Relaxed surfaces of KIn3Ga2O8 (R-3m)

Miller indices refer to the conventional cell with roughly a = 3.3 Å, c = 54.7 Å. A slab's termination, or an adsorbate's site, needn't be the most stable one. Unless it was free, the lattice is the bulk crystal's, which may come from another functional.

A (21-34) slab (20 Ga, 30 In, 10 K and 80 O atoms), relaxed in r2SCAN:
140
Lattice="8.7265 0 0 -1.2466 18.4113 0 0 0 27.1604" pbc="T T F"
O 3.247 10.831 7.518
O 2.316 13.976 7.828
Ga 2.226 12.145 8.25
K -1.139 18.172 8.182
O 4.491 4.891 8.346
In 3.894 15.178 8.371
O 5.604 16.252 8.397
O 0.585 11.391 8.519
In 3.761 9.306 8.675
O -0.707 14.012 8.719
O 1.797 2.103 9
In 3.246 3.546 9.134
O 5.23 7.958 9.099
Ga 7.678 12.125 9.197
O 7.239 10.225 9.344
O 5.917 12.701 9.282
In 0.897 15.104 9.266
O 2.501 16.476 9.377
K 5.688 0.094 9.484
Ga 5.087 6.164 9.481
O 2.062 8.181 9.549
O 1.647 4.839 9.705
In 0.41 9.527 9.702
In 6.516 14.983 9.927
O 2.681 12.328 10.089
O 7.378 2.132 10.154
O 4.4 14.435 10.279
O -0.542 16.465 10.326
In 0.475 3.125 10.352
O 6.538 5.575 10.421
Ga 2.097 6.475 10.411
Ga 4.514 12.412 10.392
O 4.345 10.345 10.451
K 2.55 0.175 10.585
O 4.274 2.631 10.85
In 6.153 9.216 10.797
O 3.849 6.224 10.978
O -0.48 12.388 11.046
O 7.987 8.18 11.154
O 1.376 14.447 11.23
In 6.252 3.479 11.377
Ga 1.344 12.463 11.375
O 1.263 10.386 11.474
In 3.186 15.666 11.48
Ga 7.869 6.256 11.591
K 8.126 0.196 11.828
O 4.857 16.934 11.813
O 8.193 4.335 11.868
O 1.044 6.485 11.917
In 3.138 9.549 12.022
O 1.379 2.215 12.138
O 6.864 14.536 12.066
O 5.058 12.469 12.182
O 4.916 8.389 12.388
Ga 6.935 12.527 12.36
In -0.029 15.638 12.401
O 6.861 10.5 12.538
In 3.158 3.319 12.583
Ga 4.868 6.43 12.617
O 1.818 16.856 12.743
O 4.953 4.48 12.844
K 4.984 0.431 13.044
In -0.048 9.464 13
O 6.731 6.498 13.076
O 1.974 12.539 13.128
O 6.813 2.323 13.364
O 1.847 8.513 13.424
O 3.743 14.641 13.374
Ga 3.804 12.687 13.538
In 5.63 15.792 13.451
Ga 1.806 6.484 13.623
In -0.02 3.379 13.71
O 3.763 10.658 13.737
O 1.867 4.53 13.786
O 7.524 16.848 13.796
O 3.636 6.632 14.032
K 1.872 0.329 14.116
O 7.606 12.673 14.084
In 5.658 9.707 14.16
O 0.657 14.691 14.316
O 3.791 2.315 14.417
Ga 0.742 12.741 14.544
O 7.475 8.671 14.623
In 2.452 15.852 14.577
In 5.638 3.533 14.759
Ga 7.402 6.644 14.801
O 0.694 10.782 14.772
O 0.552 6.702 14.978
O 4.231 16.956 15.022
O 7.472 4.635 15.095
In 2.472 9.622 15.138
O 4.566 12.686 15.243
K 7.457 0.563 15.332
O 0.753 2.237 15.347
O 6.143 14.836 15.292
Ga 6.467 12.915 15.569
In 2.424 3.505 15.68
O 4.347 8.785 15.687
Ga 4.266 6.708 15.785
In -0.642 15.692 15.784
O 4.234 4.724 15.931
O 6.349 10.991 16.006
O 6.09 6.783 16.114
O 1.761 12.947 16.182
O 1.336 16.54 16.31
In -0.543 9.955 16.363
K 4.307 0.585 16.576
O 1.265 8.826 16.71
Ga 3.513 12.696 16.75
O 7.799 13.596 16.74
O 6.152 2.706 16.834
Ga 1.096 6.759 16.769
In 5.135 16.046 16.809
O 1.21 4.736 16.882
O 6.959 17.039 17.006
O 2.929 6.843 17.072
In 7.821 4.188 17.234
In 5.2 9.644 17.458
O 3.963 14.332 17.455
O 3.548 10.99 17.612
K 1.168 0.665 17.676
Ga 0.523 13.007 17.679
O 3.109 2.695 17.783
O 7.097 8.946 17.816
In 4.713 4.067 17.894
O -0.307 6.47 17.879
Ga 6.658 7.046 17.963
In 2.364 15.625 18.027
O 0.38 11.213 18.062
O 3.813 17.068 18.161
O 6.317 5.159 18.441
In 1.849 9.865 18.485
O 5.025 7.78 18.641
O 0.005 2.919 18.763
In 1.716 3.993 18.79
O 1.119 14.28 18.814
Ga 3.384 7.026 18.911
K 6.749 0.999 18.978
O 3.294 5.195 19.332
O 2.363 8.34 19.642

A (0001) slab (4 Ga, 6 In, 2 K and 16 O atoms), relaxed in r2SCAN:
28
Lattice="3.2983 0 0 0 5.7128 0 0 0 33.915" pbc="T T F"
K 0 0.065 8.081
O 0 1.876 9.743
O 1.649 4.792 9.673
In 0 3.787 10.784
In 1.649 0.97 10.896
O 1.649 2.886 11.915
O 0 5.682 11.92
O 0 1.901 13.883
Ga 1.649 2.862 13.894
O 1.649 4.764 13.914
Ga 0 5.707 13.903
O 0 0.001 15.882
O 1.649 2.855 15.875
In 1.649 0.952 16.957
In 0 3.809 16.957
O 0 1.903 18.033
O 1.649 4.762 18.04
O 0 0.003 20.032
Ga 0 1.91 20.012
O 1.649 2.853 20.001
Ga 1.649 4.755 20.021
O 0 1.935 21.995
O 1.649 4.731 22
In 1.649 0.934 23.019
In 0 3.83 23.131
O 0 0.028 24.172
O 1.649 2.825 24.242
K 0 1.839 25.834

A (12-32) slab (20 Ga, 30 In, 10 K and 80 O atoms), relaxed in r2SCAN with the first 54 atoms held:
140
Lattice="8.7265 0 0 -3.7399 18.3691 0 0 0 26.5572" pbc="T T F"
O 4.987 16.255 11.226
O -1.87 10.065 11.343
In 0 2.86 11.421
Ga -1.87 12.044 11.421
O -1.87 14.024 11.498
In 0 8.973 11.66
K -1.87 18.158 11.66
O 1.87 3.922 11.823
Ga 1.87 5.902 11.9
In 0 15.086 11.9
O 1.87 7.881 11.978
O 3.74 1.691 12.095
O 1.87 12.016 12.14
O 3.74 5.888 12.26
O 1.87 16.213 12.304
O 3.74 10.023 12.422
In 5.61 2.818 12.5
Ga 3.74 12.002 12.499
O 3.74 13.982 12.577
In 5.61 8.931 12.739
K 3.74 18.115 12.739
O 7.48 3.88 12.901
Ga 7.48 5.86 12.979
In 5.61 15.044 12.979
O -1.247 7.839 13.057
O 0.623 1.649 13.174
O -1.247 11.974 13.219
O 0.623 5.845 13.339
O -1.247 16.17 13.383
O 0.623 9.981 13.501
In 2.493 2.776 13.578
Ga 0.623 11.959 13.578
O 0.623 13.94 13.656
In 2.493 8.888 13.818
K 0.623 18.073 13.818
O 4.363 3.837 13.98
Ga 4.363 5.817 14.058
O 4.363 7.796 14.135
In 2.493 15.001 14.058
O 6.233 1.606 14.253
O 4.363 11.931 14.297
O 6.233 5.803 14.417
O 4.363 16.128 14.462
O 6.233 9.938 14.579
In 8.103 2.733 14.657
Ga 6.233 11.917 14.657
O -2.493 13.897 14.735
In -0.623 8.846 14.897
K -2.493 18.031 14.897
O 1.247 3.795 15.059
Ga 1.247 5.775 15.137
In -0.623 14.959 15.137
O 1.247 7.754 15.214
O 3.117 1.564 15.332
K 4.021 4.23 6.909
O 1.569 4.977 7.455
O -0.041 13.547 7.53
O 7.505 2.216 7.756
O -1.005 10.364 7.935
In 0.256 3.564 8.08
Ga -0.998 12.229 8.309
O 2.208 8.007 8.5
In 0.625 9.274 8.454
O 6.036 12.788 8.583
K 4.119 18.107 8.618
O 4.266 2.349 8.703
Ga 2.097 6.183 8.746
In 0.759 14.996 8.662
O 7.358 4.792 8.769
O 2.547 12 9.038
O 4.475 10.239 9.067
O 2.172 16.4 9.065
In 6.181 2.962 9.215
Ga 4.353 12.267 9.283
O 4.169 14.237 9.347
O 3.682 5.523 9.351
O -0.853 8 9.447
In 6.239 9.362 9.416
O 1.175 2.472 9.674
In -2.644 14.833 9.722
O -0.886 15.974 9.737
Ga -0.879 6.179 9.829
K 0.702 18.306 9.781
O -0.495 12.058 10.135
O 0.919 5.897 10.221
In 3.177 3.129 10.311
O 1.245 10.002 10.299
In 3.19 9.136 10.421
Ga 1.354 12.164 10.368
O 1.257 14.097 10.516
O 4.954 7.93 10.677
O 5.109 3.991 10.808
Ga 4.851 5.953 10.776
In 3.087 15.287 10.771
O 6.95 1.842 10.903
O 5.003 12.05 11.123
O 6.736 6.021 11.266
O 1.367 11.798 15.291
O 3.1 5.769 15.434
O 2.994 13.828 15.749
O 1.153 15.978 15.655
In 5.016 2.532 15.786
Ga 3.252 11.866 15.782
O 3.149 9.889 15.88
O 6.846 3.722 16.041
In 4.913 8.683 16.136
Ga 6.75 5.655 16.189
In 4.926 14.69 16.247
O 6.858 7.817 16.258
O -1.543 11.922 16.336
O -0.129 5.761 16.422
Ga 0.255 11.64 16.728
O 0.262 1.845 16.82
In 2.021 2.986 16.836
K 3.661 17.882 16.777
O -1.798 15.347 16.883
In 1.864 8.457 17.141
O 0.23 9.819 17.11
O 3.934 3.582 17.21
O 4.422 12.296 17.206
Ga 3.75 5.552 17.274
In 1.922 14.857 17.342
O 5.931 1.419 17.492
O 5.556 5.819 17.519
O 3.629 7.58 17.49
Ga 6.006 11.636 17.811
O 0.746 13.027 17.788
In 7.344 2.823 17.896
O 3.837 15.47 17.854
K 0.244 18.081 17.94
O 2.067 5.031 17.974
In -1.249 8.545 18.104
O 5.896 9.812 18.058
Ga 0.375 5.59 18.249
In -0.879 14.256 18.477
O 0.382 7.456 18.622
O 0.599 15.603 18.801
O -0.582 4.272 19.027
O -2.193 12.842 19.102
K 4.082 13.589 19.648

A (11-20) slab (14 Ga, 21 In, 7 K and 56 O atoms), relaxed in r2SCAN:
98
Lattice="5.7128 0 0 1.9043 18.355 0 0 0 25.4549" pbc="T T F"
O 4.504 4.932 6.918
O 3.113 13.423 6.918
K 0 0 7.204
O 5.474 8.027 7.62
O 2.143 10.328 7.62
O 2.005 2.131 7.751
In 3.64 3.366 7.812
In 3.809 9.177 7.834
In 3.977 14.989 7.812
O 5.612 16.224 7.751
Ga 5.409 6.162 7.906
Ga 2.208 12.193 7.906
O 1.331 5.521 8.34
O 6.286 12.834 8.34
K 2.856 0 9.112
O 4.881 2.081 9.123
O 2.736 16.274 9.123
O 2.733 8.052 9.284
In 0.952 9.177 9.284
O 4.884 10.303 9.284
In 1.035 3.118 9.393
In 6.582 15.237 9.393
Ga 2.656 6.052 9.515
Ga 4.961 12.303 9.515
O 4.54 6.145 9.596
O 3.077 12.21 9.596
O 2.915 4.108 9.651
O 4.702 14.247 9.651
K 0 0 10.896
O 5.685 8.146 11.01
O 1.932 10.209 11.01
O 1.966 1.859 11.051
In 3.885 2.987 11.106
O 5.756 4.086 11.079
Ga 5.651 6.111 11.091
In 3.809 9.177 11.07
Ga 1.967 12.244 11.091
O 1.862 14.269 11.079
In 3.732 15.368 11.106
O 5.652 16.496 11.051
O 1.81 6.17 11.183
O 5.807 12.185 11.183
K 2.856 0 12.727
O 4.843 1.843 12.727
In 1.041 3.009 12.727
O 2.914 4.096 12.727
Ga 2.839 6.098 12.727
O 4.731 6.129 12.727
O 2.866 8.117 12.727
In 0.952 9.177 12.727
O 4.751 10.238 12.727
O 2.886 12.226 12.727
Ga 4.778 12.257 12.727
O 4.703 14.259 12.727
In 6.576 15.346 12.727
O 2.774 16.512 12.727
In 3.885 2.987 14.348
O 1.81 6.17 14.272
O 5.807 12.185 14.272
In 3.732 15.368 14.348
O 1.966 1.859 14.404
O 5.756 4.086 14.375
Ga 5.651 6.111 14.364
O 5.685 8.146 14.445
In 3.809 9.177 14.385
O 1.932 10.209 14.445
Ga 1.967 12.244 14.364
O 1.862 14.269 14.375
O 5.652 16.496 14.404
K 0 0 14.559
O 2.915 4.108 15.804
O 4.702 14.247 15.804
Ga 2.656 6.052 15.94
O 4.54 6.145 15.859
O 3.077 12.21 15.859
Ga 4.961 12.303 15.94
In 1.035 3.118 16.061
In 6.582 15.237 16.061
O 2.733 8.052 16.171
In 0.952 9.177 16.171
O 4.884 10.303 16.171
K 2.856 0 16.343
O 4.881 2.081 16.331
O 2.736 16.274 16.331
O 1.331 5.521 17.115
O 6.286 12.834 17.115
Ga 5.409 6.162 17.549
Ga 2.208 12.193 17.549
In 3.64 3.366 17.643
In 3.809 9.177 17.62
In 3.977 14.989 17.643
O 2.005 2.131 17.704
O 5.612 16.224 17.704
O 5.474 8.027 17.835
O 2.143 10.328 17.835
K 0 0 18.25
O 4.504 4.932 18.536
O 3.113 13.423 18.536

A (12-35) slab (20 Ga, 30 In, 10 K and 80 O atoms), relaxed in r2SCAN with the first 57 atoms held:
140
Lattice="8.7265 0 0 -0.6233 18.4429 0 0 0 27.3631" pbc="T T F"
K 3.74 17.706 11.533
In 5.61 14.625 11.592
O 7.48 11.547 11.652
O 0.623 9.54 11.817
O 4.363 3.379 11.936
Ga 0.623 11.511 12.01
O 6.233 1.136 12.078
Ga 4.363 5.352 12.13
In 2.493 8.431 12.07
O 7.48 15.726 12.062
O 0.623 13.483 12.203
O 4.363 7.323 12.323
In 8.103 2.238 12.547
O 6.233 5.316 12.488
K 0.623 17.6 12.607
O 4.363 11.441 12.726
In 2.493 14.52 12.667
O 6.233 9.435 12.891
O 1.247 3.274 13.011
In 8.103 8.326 13.144
Ga 6.233 11.406 13.085
O 4.363 15.621 13.136
O 3.117 1.031 13.152
Ga 1.247 5.246 13.204
O 6.233 13.378 13.278
O 1.247 7.217 13.397
In 4.987 2.132 13.622
O 3.117 5.211 13.562
In 8.103 14.415 13.741
K 6.233 17.495 13.682
O 1.247 11.336 13.801
O 3.117 9.33 13.966
O 6.857 3.169 14.085
O 0 0.926 14.227
In 4.987 8.221 14.219
Ga 3.117 11.301 14.159
O 1.247 15.516 14.211
Ga 6.857 5.141 14.278
O 3.117 13.273 14.352
O 6.857 7.112 14.472
O 0 5.106 14.637
In 1.87 2.027 14.696
In 4.987 14.309 14.816
K 3.117 17.39 14.756
O 6.857 11.231 14.875
O 0 9.224 15.04
O 3.74 3.063 15.16
Ga 0 11.195 15.234
O 5.61 0.82 15.301
In 1.87 8.115 15.293
O 6.857 15.41 15.285
Ga 3.74 5.036 15.353
O 0 13.167 15.427
O 3.74 7.007 15.546
O 5.61 5 15.711
In 7.48 1.922 15.771
K 0 17.284 15.83
K 5.059 0.222 7.514
O 1.333 1.694 7.852
O 3.824 7.009 7.896
O 2.285 13.236 8.275
In 2.812 2.964 8.37
O 4.6 3.911 8.407
O 1.381 9.975 8.539
In 2.946 8.597 8.728
O 6.809 1.391 8.915
Ga 4.525 5.687 8.934
O 1.239 4.192 9.03
Ga 1.417 11.82 8.971
K 1.431 17.923 9.042
O 3.915 16.615 9.054
In 8.581 2.443 9.195
O -0.316 12.395 9.304
In 3.074 14.803 9.278
O 6.87 9.631 9.52
O 5.145 11.868 9.723
K 6.515 17.26 9.673
O 5.999 6.278 9.814
O 1.507 7.449 9.83
O 6.579 14.606 9.77
O 3.633 1.59 9.874
In -0.021 8.855 9.9
Ga 6.883 11.487 9.851
Ga 1.588 5.62 10.104
In 5.595 2.434 10.31
O 3.383 5.465 10.496
O 3.791 9.275 10.516
In -0.235 14.421 10.483
O 7.351 3.625 10.592
O 1.503 15.607 10.568
O 2.051 11.598 10.758
In 5.689 8.361 10.907
O 0.673 1.429 10.953
Ga 7.299 5.54 10.997
Ga 3.871 11.805 10.964
O 3.728 13.784 11.091
O 7.62 7.494 11.245
O 0.447 5.357 11.509
In 2.515 2.329 11.566
O 3.88 11.02 15.826
In 1.825 14.199 15.88
O 0.62 2.966 16.106
Ga 0.524 4.917 16.409
O 5.648 9.123 16.352
Ga 5.748 11.132 16.364
O 5.458 13.066 16.436
O 3.595 15.213 16.397
In 7.415 7.923 16.538
O 2.376 4.932 16.638
O 0.629 6.993 16.596
O 2.752 1.005 16.833
In 4.496 2.169 16.915
O 0.972 11.082 16.871
In 7.398 13.873 17.05
O 6.411 2.721 17.335
Ga 2.759 10.832 17.267
O 8.456 0.567 17.409
Ga 6.243 4.713 17.529
In 4.371 7.626 17.517
O 2.729 8.973 17.523
O 7.042 11.544 17.662
O 0.683 14.479 17.68
K 5.835 17.353 17.705
O 8.061 4.888 17.753
O 6.13 6.707 17.815
In 1.088 1.969 17.921
In 4.431 14.072 18.132
O 4.559 4.132 18.178
O 3.268 12.205 18.32
O 8.36 8.903 18.419
Ga -0.223 10.759 18.382
O 6.27 14.911 18.433
Ga 2.868 4.696 18.464
In 1.251 7.686 18.478
O 2.868 6.537 18.914
K 1.631 16.712 18.914
O 1.925 3.311 19.144
In 1.635 13.238 19.22
O 2.998 14.697 19.538
O 0.519 11.671 19.743

A (2 1 -3 10) slab (20 Ga, 30 In, 10 K and 80 O atoms), relaxed in r2SCAN:
140
Lattice="8.7265 0 0 1.2466 18.7044 0 0 0 26.2165" pbc="T T F"
K 6.427 10.591 6.787
O 3.668 2.702 7.575
O 6.31 8.166 7.599
O 4.382 11.898 7.571
K 7.592 17.314 7.751
O 0.53 0.442 8.293
In 5.05 13.67 8.338
In 2.108 1.693 8.381
In 8.04 7.622 8.439
O 6.426 15.149 8.362
Ga 4.18 4.09 8.524
O 1.057 6.572 8.602
O 0.647 3.195 8.737
O 3.328 8.999 8.734
Ga 3.323 10.853 8.66
O 1.644 11.537 8.668
O 5.706 4.888 8.783
O 8.464 13.09 9.145
O 3.422 14.717 9.188
Ga 1.045 4.882 9.311
In 5.101 8 9.32
O 6.924 10.881 9.303
O 6.191 0.606 9.389
In 1.646 13.707 9.425
In 7.979 1.667 9.47
Ga 8.72 11.191 9.545
O 2.89 4.696 9.709
O 8.889 9.11 9.704
K 2.68 17.184 9.774
O 6.874 6.917 10.067
O 3.002 1.033 10.229
In 7.367 14.507 10.222
In 1.966 8.157 10.262
O 5.641 13.184 10.331
Ga 6.712 4.985 10.376
O 3.853 11.26 10.427
O 9.32 15.484 10.425
In 5.009 1.758 10.645
Ga 5.727 11.243 10.644
O 6.774 3.049 10.67
O 8.615 5.002 10.751
O 3.75 7.098 10.808
O 5.633 9.265 11
O 9.35 11.364 11.345
O 0.079 1.08 11.413
Ga 3.715 5.198 11.389
O 2.421 13.353 11.409
In 4.294 14.451 11.37
K 8.143 17.637 11.365
In 7.533 8.364 11.531
O 6.116 15.702 11.594
Ga 2.488 11.409 11.702
In 1.931 2.095 11.78
O 3.785 3.204 11.761
O 5.532 5.263 11.808
O 0.681 7.371 11.954
O 2.51 9.464 11.991
O 8.046 13.636 12.319
Ga 0.624 5.456 12.429
O 6.254 11.531 12.446
In 1.148 14.775 12.419
O 3.06 15.93 12.522
K 4.961 17.831 12.487
O 5.652 1.073 12.573
In 4.359 8.511 12.584
In 7.537 2.364 12.702
O 2.496 5.542 12.742
Ga 8.111 11.697 12.692
O 0.703 3.491 12.825
O 6.215 7.544 13.128
O 8.122 9.706 13.088
O 4.907 13.76 13.391
Ga 6.226 5.553 13.524
O 3.114 11.709 13.475
In 6.8 14.886 13.515
In 1.251 8.739 13.633
O 8.684 16.177 13.643
O 2.55 1.32 13.694
K 1.895 18.124 13.73
In 4.462 2.475 13.797
O 8.082 5.72 13.771
Ga 4.986 11.794 13.787
O 6.291 3.614 13.898
O 3.1 7.786 14.226
O 4.928 9.88 14.263
O 8.805 11.987 14.409
In 3.679 15.155 14.436
Ga 3.122 5.842 14.514
O 1.825 14.047 14.456
O 8.221 1.549 14.623
In 6.804 8.887 14.685
In 1.316 2.799 14.846
O 3.189 3.897 14.807
Ga 1.895 12.053 14.828
O 5.531 16.17 14.803
O 4.986 5.886 14.872
K 7.44 18.318 14.851
O 8.703 7.985 15.216
O 1.859 10.152 15.408
O 5.721 12.248 15.465
O 7.563 14.201 15.546
Ga 8.61 6.007 15.573
In 9.327 15.493 15.571
O 5.016 1.767 15.791
O 1.757 5.991 15.79
Ga 7.624 12.265 15.841
O 8.695 4.067 15.886
In 6.97 2.743 15.995
In 3.644 9.093 15.955
O 2.608 16.217 15.987
O 7.462 10.333 16.149
K 2.93 0.066 16.442
O 5.447 8.14 16.513
O 2.72 12.554 16.508
Ga 5.616 6.059 16.672
In 6.358 15.583 16.746
In 3.964 3.543 16.791
O 8.146 16.645 16.827
O 7.412 6.37 16.914
In 9.235 9.25 16.897
Ga 4.565 12.368 16.906
O 2.188 2.533 17.029
O 5.872 4.161 17.072
O 8.631 12.362 17.434
O 3.966 5.713 17.549
O 2.282 8.251 17.483
O 4.963 14.056 17.48
Ga 2.287 6.397 17.557
O 4.553 10.679 17.615
Ga 1.43 13.16 17.692
In 6.296 9.629 17.778
In 3.502 15.558 17.835
O 7.911 2.101 17.854
In 0.56 3.581 17.878
O 5.08 16.808 17.924
K 7.991 18.641 18.465
O 1.227 5.352 18.646
O 8.027 9.084 18.618
O 1.942 14.549 18.642
K 7.909 6.659 19.429

A (10-14) slab (16 Ga, 24 In, 8 K and 64 O atoms), relaxed in r2SCAN:
112
Lattice="6.5966 0 0 0 18.7459 0 0 0 26.7474" pbc="T T F"
K 0 0.823 6.661
O 1.603 7.086 7.671
O 4.994 7.086 7.671
In 0 8.275 7.914
O 1.597 2.089 8.187
O 4.999 2.089 8.187
O 0 14.878 8.583
O 3.298 14.631 8.734
In 3.298 3.056 8.924
In 0 3.184 9.005
O 0 9.89 9.066
O 1.536 12.286 9.077
O 5.06 12.286 9.077
Ga 0 13.142 9.235
Ga 1.713 6.338 9.282
Ga 4.884 6.338 9.282
O 3.298 10.544 9.316
Ga 3.298 12.702 9.262
O 1.682 4.508 9.524
O 4.914 4.508 9.524
In 1.687 15.786 9.509
In 4.91 15.786 9.509
O 3.298 17.155 10.034
O 0 6.863 10.102
O 0 17.155 10.074
O 3.298 6.823 10.172
K 1.653 0.419 10.348
K 4.944 0.419 10.348
In 1.638 10.208 10.428
In 4.959 10.208 10.428
O 3.298 2.587 11.032
O 0 2.605 11.062
O 3.298 13.184 11.145
O 0 13.328 11.158
O 0 9.2 11.648
O 1.673 15.32 11.598
O 4.924 15.32 11.598
O 3.298 9.143 11.669
In 1.66 3.916 11.752
In 4.936 3.916 11.752
Ga 0 7.27 11.977
Ga 3.298 7.261 12.026
Ga 1.66 13.344 11.989
Ga 4.937 13.344 11.989
In 0 16.528 12.232
O 0 5.186 12.33
O 1.621 11.413 12.252
O 4.976 11.413 12.252
In 3.298 16.534 12.275
O 3.298 5.183 12.385
O 1.63 7.316 12.903
O 4.966 7.316 12.903
O 1.65 17.858 12.906
O 4.946 17.858 12.906
In 3.298 10.532 13.345
K 0 1.158 13.371
K 3.298 1.163 13.377
In 0 10.535 13.402
O 1.648 3.21 13.842
O 4.949 3.21 13.842
O 1.668 13.752 13.845
O 4.929 13.752 13.845
O 0 15.884 14.362
O 3.298 15.881 14.417
In 0 4.533 14.472
In 3.298 4.539 14.515
O 1.677 9.654 14.495
O 4.919 9.654 14.495
Ga 0 13.806 14.721
Ga 1.638 7.723 14.758
Ga 4.958 7.723 14.758
Ga 3.298 13.798 14.77
In 1.638 17.152 14.995
In 4.959 17.152 14.995
O 1.626 5.747 15.15
O 4.971 5.747 15.15
O 0 11.924 15.078
O 3.298 11.867 15.099
O 3.298 7.739 15.589
O 0 7.883 15.603
O 0 18.48 15.715
O 3.298 18.462 15.686
In 1.661 10.859 16.32
In 4.936 10.859 16.32
K 1.646 1.903 16.399
K 4.951 1.903 16.399
O 0 14.244 16.576
O 3.298 14.204 16.646
O 0 3.912 16.713
O 3.298 3.912 16.673
In 1.611 5.281 17.239
In 4.985 5.281 17.239
O 1.616 16.559 17.223
O 4.98 16.559 17.223
O 0 10.523 17.432
Ga 3.298 7.926 17.512
Ga 0 8.366 17.486
Ga 1.585 14.729 17.465
Ga 5.011 14.729 17.465
O 1.762 8.782 17.67
O 4.835 8.782 17.67
O 3.298 11.178 17.681
In 3.298 17.883 17.742
In 0 18.011 17.823
O 0 6.436 18.013
O 3.298 6.189 18.165
O 1.701 0.233 18.561
O 4.895 0.233 18.561
In 3.298 12.792 18.833
O 1.695 13.981 19.076
O 4.901 13.981 19.076
K 3.298 1.498 20.086

A (10-11) slab (8 Ga, 12 In, 4 K and 32 O atoms), relaxed in r2SCAN with the first 21 atoms held:
56
Lattice="3.2983 0 0 -1.6492 18.3796 0 0 0 28.2382" pbc="T T F"
O 0 6.307 11.9
O 0 2.113 12.118
In 1.649 15.521 12.376
In 1.649 9.412 12.693
In 1.649 3.302 13.01
O 0 16.711 13.268
O 0 12.516 13.485
O 0 8.384 13.7
Ga 0 6.406 13.802
O 0 4.427 13.905
K 0 0.296 14.119
O 1.649 14.545 14.333
Ga 1.649 12.566 14.436
O 1.649 10.588 14.539
O 1.649 6.455 14.753
O 1.649 2.261 14.971
In 0 15.669 15.228
In 0 9.56 15.545
In 0 3.45 15.862
O 1.649 16.859 16.12
O 1.649 12.664 16.338
O 1.649 15.43 8.141
K 1.649 18.162 8.154
O 1.649 9.843 8.755
O 1.649 1.773 9.241
Ga 1.649 11.578 9.341
O 0 12.411 9.256
In 0 15.362 9.383
In 0 8.674 9.489
O 1.649 7.259 9.628
In 0 2.807 10.093
O 1.649 16.603 10.53
O 1.649 4.189 10.743
Ga 1.649 6.028 10.967
K 1.649 0.042 11.326
O 1.649 11.785 11.29
O 0 9.558 11.365
O 0 14.398 11.375
Ga 0 12.569 11.601
O 1.649 8.722 16.568
O 1.649 4.622 16.661
Ga 1.649 6.562 16.675
Ga 0 12.725 17.223
O 0 14.559 17.405
K 1.649 0.55 17.529
O 0 6.731 17.502
O 0 2.547 17.835
O 0 11.016 17.851
In 1.649 15.946 18.166
In 1.649 9.63 18.595
In 1.649 3.815 18.693
O 0 16.816 18.962
O 0 8.81 19.431
O 0 4.723 19.538
Ga 0 6.719 19.562
O 1.649 6.826 20.217

A (12-38) slab (20 Ga, 30 In, 10 K and 80 O atoms), relaxed in r2SCAN with the first 60 atoms held:
140
Lattice="8.7265 0 0 2.4933 18.5794 0 0 0 28.1201" pbc="T T F"
O 6.233 12.82 11.819
O 4.363 15.067 11.807
O 8.726 0.333 12.046
O 6.857 2.581 12.035
O 9.973 10.751 12.223
Ga 6.857 4.539 12.342
O 3.117 8.738 12.272
In 8.103 13.828 12.342
In 4.987 7.617 12.46
K 6.233 16.906 12.46
In 1.87 1.406 12.579
O 6.857 6.495 12.649
Ga 3.117 10.695 12.579
O 8.726 4.483 12.697
O 3.117 12.653 12.886
O 9.973 14.9 12.874
O 5.61 0.166 13.113
O 3.74 2.414 13.101
O 8.726 8.571 13.338
O 6.857 10.584 13.29
Ga 3.74 4.371 13.408
In 4.987 13.66 13.408
In 1.87 7.449 13.527
K 3.117 16.739 13.527
In 7.48 1.238 13.645
Ga 8.726 10.528 13.645
O 3.74 6.328 13.715
O 5.61 4.315 13.764
O 6.857 14.733 13.941
O 8.726 12.485 13.952
O 2.493 -0.001 14.179
O 0.623 2.246 14.168
O 5.61 8.404 14.405
O 3.74 10.416 14.356
Ga 0.623 4.204 14.475
In 1.87 13.493 14.475
In 7.48 7.282 14.593
K 8.726 16.572 14.593
In 4.363 1.071 14.712
Ga 5.61 10.36 14.712
O 2.493 4.148 14.83
O 9.35 6.161 14.782
O 5.61 12.318 15.019
O 3.74 14.565 15.007
O 6.233 2.079 15.234
O 10.596 18.411 15.246
O 9.35 10.249 15.423
Ga 6.233 4.037 15.541
O 2.493 8.236 15.472
In 7.48 13.326 15.541
In 4.363 7.115 15.66
K 5.61 16.405 15.66
In 1.247 0.904 15.779
O 6.233 5.993 15.848
Ga 2.493 10.193 15.778
O 8.103 3.981 15.897
O 2.493 12.151 16.086
O 9.35 14.398 16.074
O 3.117 1.912 16.301
O 7.48 18.244 16.313
O 3.803 1.247 7.827
K 7.227 17.498 8.054
O 6.358 6.548 8.266
In 5.343 2.392 8.425
O 7.095 3.387 8.563
O 0.629 0.838 8.941
O 3.895 9.442 8.997
O 3.765 3.648 9.145
In 2.35 1.933 9.211
Ga 7.016 5.112 9.183
In 5.466 8.077 9.172
O 4.122 13.062 9.514
Ga 3.763 11.228 9.626
O 6.108 0.929 9.85
O 2.012 11.619 9.84
O 9.332 8.893 9.992
O 6.615 15.905 9.963
K 4.102 17.309 9.985
O 8.487 5.65 10.109
O 4.054 6.834 10.23
O 7.554 11.101 10.211
In 8.081 1.726 10.314
Ga 4.101 4.963 10.341
In 2.47 8.175 10.323
In 5.636 14.206 10.281
Ga 9.284 10.724 10.421
O 9.169 13.93 10.541
O 1.102 2.963 10.706
O 5.888 4.805 10.736
K 9.155 16.749 10.807
O 3.124 0.763 10.944
O 6.295 8.65 11.033
Ga 1.072 4.8 11.22
In 2.391 13.681 11.158
In 8.187 7.574 11.3
O 4.502 10.819 11.312
Ga 6.348 10.863 11.518
In 5.018 1.498 11.585
O 1.416 6.72 11.595
O 2.964 4.598 11.727
O 6.385 10.134 16.394
O 7.933 8.012 16.525
In 4.332 13.234 16.535
Ga 3.002 3.869 16.602
O 4.848 3.913 16.808
In 1.163 7.157 16.821
Ga 8.277 9.932 16.9
In 6.959 1.05 16.962
O 3.055 6.081 17.088
O 6.226 13.969 17.176
K 2.688 16.562 17.314
O 3.462 9.927 17.384
O 8.248 11.768 17.414
O 0.181 0.802 17.579
Ga 8.793 4.008 17.699
In 3.714 0.526 17.839
In 6.88 6.557 17.798
Ga 5.249 9.768 17.78
In 9.996 13.006 17.806
O 1.796 3.631 17.909
O 5.296 7.897 17.89
O 9.59 9.082 18.011
O 8.745 5.839 18.129
K 7.741 16.002 18.136
O 5.228 17.406 18.157
O 7.338 3.112 18.28
O 3.242 13.802 18.271
Ga 5.587 3.504 18.494
O 5.228 1.67 18.606
In 3.883 6.655 18.948
Ga 2.334 9.62 18.937
In 7 12.799 18.909
O 5.584 11.084 18.975
O 5.455 5.289 19.123
O 8.721 13.894 19.179
O 2.255 11.345 19.557
In 4.007 12.34 19.695
O 2.991 8.183 19.854
K 4.616 15.813 20.066
O 5.547 13.484 20.293
